Relaxed structures: Mg3Y3PtSi2

In Mg3Y3PtSi2, one Si atom in 12 was replaced by Zn or As. All runs used one cell of 54 atoms, in which the atoms and the lattice relaxed.

Mg3Y3PtSi2 (P31m), relaxed in r2SCAN:
{"group": "P31m", "cell": {"a": 7.238, "c": 4.24}, "sites": [["Mg", "3c", 0, 0.2405, 0.5], ["Pt", "1a", 0, 0, 0.0001], ["Si", "2b", "1/3", "2/3", 0.4999], ["Y", "3c", 0, 0.5848, 0]]}

Mg3Y3PtSi2 (P31m), relaxed in PBEsol:
{"group": "P31m", "cell": {"a": 7.171, "c": 4.207}, "sites": [["Mg", "3c", 0, 0.2417, 0.5001], ["Pt", "1a", 0, 0, 0.0002], ["Si", "2b", "1/3", "2/3", 0.4999], ["Y", "3c", 0, 0.5851, 0]]}

Mg3Y3PtSi2 (P31m), relaxed in r2SCAN+D3(BJ)-ATM+SOC:
{"group": "P31m", "cell": {"a": 7.199, "c": 4.228}, "sites": [["Mg", "3c", 0, 0.2404, 0.5], ["Pt", "1a", 0, 0, 0.0001], ["Si", "2b", "1/3", "2/3", 0.4999], ["Y", "3c", 0, 0.5847, 0]]}

Mg3Y3PtSi2 (P31m), relaxed in HSE06:
{"group": "P31m", "cell": {"a": 7.236, "c": 4.228}, "sites": [["Mg", "3c", 0, 0.7593, 0.5], ["Pt", "1a", 0, 0, 0.9998], ["Si", "2b", "1/3", "2/3", 0.5001], ["Y", "3c", 0, 0.4159, 0]]}

Zn substituting for Si in Mg3Y3PtSi2 (P31m), 1 in 12, relaxed in r2SCAN:
{"group": "R3", "cell": {"a": 12.535, "c": 25.499}, "sites": [["Mg", "9b", 0.0791, 0.2528, 0.9166], ["Mg", "9b", 0.0795, 0.494, 0.2501], ["Mg", "9b", 0.0797, 0.493, 0.7502], ["Mg", "9b", 0.0799, 0.253, 0.7498], ["Mg", "9b", 0.08, 0.2533, 0.25], ["Mg", "9b", 0.08, 0.2524, 0.4167], ["Pt", "9b", 0.0007, 0.3336, 0.3336], ["Pt", "9b", 0.0009, 0.334, 0.1664], ["Si", "3a", 0, 0, 0.0832], ["Si", "3a", 0, 0, 0.2501], ["Si", "3a", 0, 0, 0.4167], ["Si", "3a", 0, 0, 0.5833], ["Si", "3a", 0, 0, 0.7502], ["Si", "9b", 0.0001, 0.666, 0.5833], ["Si", "9b", 0.0003, 0.6668, 0.0833], ["Y", "9b", 0.1933, 0.7231, 0.6676], ["Y", "9b", 0.1934, 0.7234, 0.4989], ["Y", "9b", 0.1944, 0.1376, 0.1666], ["Y", "9b", 0.1945, 0.1376, 0.3331], ["Y", "9b", 0.1948, 0.138, 0.5004], ["Y", "9b", 0.1949, 0.138, 0.6665], ["Zn", "3a", 0, 0, 0.9168]]}

Zn substituting for Si in Mg3Y3PtSi2 (P31m), 1 in 12, relaxed in PBEsol:
{"group": "R3", "cell": {"a": 12.424, "c": 25.283}, "sites": [["Mg", "9b", 0.0796, 0.2524, 0.9166], ["Mg", "9b", 0.0802, 0.4948, 0.2501], ["Mg", "9b", 0.0802, 0.4939, 0.7501], ["Mg", "9b", 0.0802, 0.2525, 0.75], ["Mg", "9b", 0.0803, 0.252, 0.4166], ["Mg", "9b", 0.0804, 0.4941, 0.9166], ["Pt", "9b", 0.0006, 0.3338, 0.3335], ["Pt", "9b", 0.0008, 0.3341, 0.1664], ["Si", "3a", 0, 0, 0.0828], ["Si", "3a", 0, 0, 0.25], ["Si", "3a", 0, 0, 0.4167], ["Si", "3a", 0, 0, 0.5834], ["Si", "3a", 0, 0, 0.7506], ["Si", "9b", 0.0001, 0.6661, 0.5833], ["Si", "9b", 0.0003, 0.6667, 0.0833], ["Y", "9b", 0.1928, 0.7234, 0.6677], ["Y", "9b", 0.1929, 0.7237, 0.4989], ["Y", "9b", 0.1944, 0.1376, 0.1666], ["Y", "9b", 0.1945, 0.1375, 0.3331], ["Y", "9b", 0.1949, 0.1379, 0.5004], ["Y", "9b", 0.1949, 0.1379, 0.6666], ["Zn", "3a", 0, 0, 0.9168]]}

Zn substituting for Si in Mg3Y3PtSi2 (P31m), 1 in 12, relaxed in r2SCAN+D3(BJ)-ATM+SOC:
{"group": "R3", "cell": {"a": 12.465, "c": 25.437}, "sites": [["Mg", "9b", 0.0791, 0.2529, 0.2499], ["Mg", "9b", 0.0795, 0.4939, 0.5834], ["Mg", "9b", 0.0797, 0.4929, 0.0835], ["Mg", "9b", 0.0799, 0.253, 0.0832], ["Mg", "9b", 0.0799, 0.4933, 0.25], ["Mg", "9b", 0.08, 0.2525, 0.75], ["Pt", "9b", 0.0006, 0.3336, 0.6669], ["Pt", "9b", 0.0008, 0.3341, 0.4997], ["Si", "3a", 0, 0, 0.0835], ["Si", "3a", 0, 0, 0.4166], ["Si", "3a", 0, 0, 0.5834], ["Si", "3a", 0, 0, 0.75], ["Si", "3a", 0, 0, 0.9167], ["Si", "9b", 0.0002, 0.6659, 0.9167], ["Si", "9b", 0.0003, 0.6668, 0.4167], ["Y", "9b", 0.1933, 0.723, 0.001], ["Y", "9b", 0.1934, 0.7233, 0.8323], ["Y", "9b", 0.1944, 0.1376, 0.5], ["Y", "9b", 0.1945, 0.1376, 0.6664], ["Y", "9b", 0.1948, 0.138, 0.8337], ["Y", "9b", 0.1949, 0.1379, 0.9999], ["Zn", "3a", 0, 0, 0.2501]]}

Zn substituting for Si in Mg3Y3PtSi2 (P31m), 1 in 12, relaxed in HSE06:
{"group": "R3", "cell": {"a": 12.535, "c": 25.454}, "sites": [["Mg", "9b", 0.0793, 0.492, 0.9166], ["Mg", "9b", 0.0796, 0.4928, 0.0836], ["Mg", "9b", 0.0796, 0.4944, 0.5834], ["Mg", "9b", 0.0798, 0.2528, 0.0831], ["Mg", "9b", 0.0799, 0.2521, 0.7499], ["Mg", "9b", 0.08, 0.4938, 0.25], ["Pt", "9b", 0.0001, 0.3323, 0.833], ["Pt", "9b", 0.0007, 0.3338, 0.6669], ["Si", "3a", 0, 0, 0.0836], ["Si", "3a", 0, 0, 0.4166], ["Si", "3a", 0, 0, 0.5834], ["Si", "3a", 0, 0, 0.75], ["Si", "3a", 0, 0, 0.9167], ["Si", "9b", 0.0004, 0.6668, 0.4167], ["Si", "9b", 0.0007, 0.6659, 0.9167], ["Y", "9b", 0.1922, 0.7226, 0.0016], ["Y", "9b", 0.1923, 0.7231, 0.8317], ["Y", "9b", 0.194, 0.1376, 0.4999], ["Y", "9b", 0.1942, 0.1375, 0.6664], ["Y", "9b", 0.1944, 0.1379, 0.8338], ["Y", "9b", 0.1946, 0.138, 0.9999], ["Zn", "3a", 0, 0, 0.2502]]}

As substituting for Si in Mg3Y3PtSi2 (P31m), 1 in 12, relaxed in r2SCAN:
{"group": "R3", "cell": {"a": 12.547, "c": 25.399}, "sites": [["As", "3a", 0, 0, 0.9167], ["Mg", "9b", 0.0762, 0.4911, "7/12"], ["Mg", "9b", 0.0798, 0.2528, 0.7502], ["Mg", "9b", 0.0799, 0.2531, 0.4165], ["Mg", "9b", 0.0799, 0.2528, 0.5834], ["Mg", "9b", 0.08, 0.4946, 0.9166], ["Mg", "9b", 0.08, 0.2532, 0.0834], ["Pt", "9b", 0.0007, 0.3337, 0.5001], ["Pt", "9b", 0.0008, 0.3338, 0.6665], ["Si", "3a", 0, 0, 0.0829], ["Si", "3a", 0, 0, 0.2498], ["Si", "3a", 0, 0, 0.4166], ["Si", "3a", 0, 0, 0.5835], ["Si", "3a", 0, 0, 0.7506], ["Si", "9b", 0.0001, 0.6667, 0.4167], ["Si", "9b", 0.0007, 0.6669, 0.5833], ["Y", "9b", 0.1939, 0.724, 0.6672], ["Y", "9b", 0.194, 0.7241, 0.4996], ["Y", "9b", 0.1948, 0.138, 0.4999], ["Y", "9b", 0.1949, 0.138, 0.6668], ["Y", "9b", 0.195, 0.138, 0.3333], ["Y", "9b", 0.1951, 0.1382, 0.1665]]}

As substituting for Si in Mg3Y3PtSi2 (P31m), 1 in 12, relaxed in PBEsol:
{"group": "R3", "cell": {"a": 12.43, "c": 25.208}, "sites": [["As", "3a", 0, 0, 0.9168], ["Mg", "9b", 0.0768, 0.4922, 0.5833], ["Mg", "9b", 0.0803, 0.2524, 0.7501], ["Mg", "9b", 0.0803, 0.2524, 0.5833], ["Mg", "9b", 0.0804, 0.2527, 0.4165], ["Mg", "9b", 0.0804, 0.4953, 0.9166], ["Mg", "9b", 0.0805, 0.2528, 0.0833], ["Pt", "9b", 0.0005, 0.3336, 0.5001], ["Pt", "9b", 0.0007, 0.3337, 0.6665], ["Si", "3a", 0, 0, 0.083], ["Si", "3a", 0, 0, 0.2499], ["Si", "3a", 0, 0, 0.4166], ["Si", "3a", 0, 0, 0.5835], ["Si", "3a", 0, 0, 0.7505], ["Si", "9b", 0.0001, 0.6667, 0.4167], ["Si", "9b", 0.0006, 0.667, 0.5834], ["Y", "9b", 0.1941, 0.7241, 0.6671], ["Y", "9b", 0.1942, 0.7242, 0.4997], ["Y", "9b", 0.1949, 0.138, 0.4999], ["Y", "9b", 0.195, 0.138, 0.6668], ["Y", "9b", 0.1951, 0.138, 0.3334], ["Y", "9b", 0.1952, 0.1381, 0.1665]]}

As substituting for Si in Mg3Y3PtSi2 (P31m), 1 in 12, relaxed in r2SCAN+D3(BJ)-ATM+SOC:
{"group": "R3", "cell": {"a": 12.482, "c": 25.316}, "sites": [["As", "3a", 0, 0, 0.9167], ["Mg", "9b", 0.0762, 0.4912, 0.5833], ["Mg", "9b", 0.0798, 0.2528, 0.7501], ["Mg", "9b", 0.0799, 0.2531, 0.4165], ["Mg", "9b", 0.0799, 0.2528, 0.5834], ["Mg", "9b", 0.08, 0.4946, 0.9166], ["Mg", "9b", 0.08, 0.2532, 0.0834], ["Pt", "9b", 0.0007, 0.3337, 0.5001], ["Pt", "9b", 0.0008, 0.3338, 0.6665], ["Si", "3a", 0, 0, 0.0829], ["Si", "3a", 0, 0, 0.2498], ["Si", "3a", 0, 0, 0.4166], ["Si", "3a", 0, 0, 0.5835], ["Si", "3a", 0, 0, 0.7506], ["Si", "9b", 0.0001, 0.6667, 0.4167], ["Si", "9b", 0.0007, 0.6669, 0.5833], ["Y", "9b", 0.1939, 0.7239, 0.6672], ["Y", "9b", 0.194, 0.724, 0.4997], ["Y", "9b", 0.1948, 0.138, 0.4999], ["Y", "9b", 0.1949, 0.1381, 0.6668], ["Y", "9b", 0.195, 0.1381, 0.3333], ["Y", "9b", 0.1951, 0.1382, 0.1665]]}

As substituting for Si in Mg3Y3PtSi2 (P31m), 1 in 12, relaxed in HSE06:
{"group": "R3", "cell": {"a": 12.55, "c": 25.305}, "sites": [["As", "3a", 0, 0, 0.9167], ["Mg", "9b", 0.076, 0.4912, 0.5833], ["Mg", "9b", 0.0799, 0.2527, 0.7501], ["Mg", "9b", 0.08, 0.2529, 0.4165], ["Mg", "9b", 0.0801, 0.2527, 0.5834], ["Mg", "9b", 0.0801, 0.4948, 0.9166], ["Mg", "9b", 0.0802, 0.2531, 0.0834], ["Pt", "9b", 0.0006, 0.3337, 0.5001], ["Pt", "9b", 0.0007, 0.3337, 0.6665], ["Si", "3a", 0, 0, 0.0828], ["Si", "3a", 0, 0, 0.2498], ["Si", "3a", 0, 0, 0.4166], ["Si", "3a", 0, 0, 0.5835], ["Si", "3a", 0, 0, 0.7506], ["Si", "9b", 0.0001, 0.6667, 0.4167], ["Si", "9b", 0.0007, 0.6669, 0.5833], ["Y", "9b", 0.1937, 0.7236, 0.6672], ["Y", "9b", 0.1937, 0.7237, 0.4996], ["Y", "9b", 0.1946, 0.1382, 0.4999], ["Y", "9b", 0.1947, 0.1382, 0.6668], ["Y", "9b", 0.1947, 0.1383, 0.3334], ["Y", "9b", 0.1949, 0.1384, 0.1665]]}
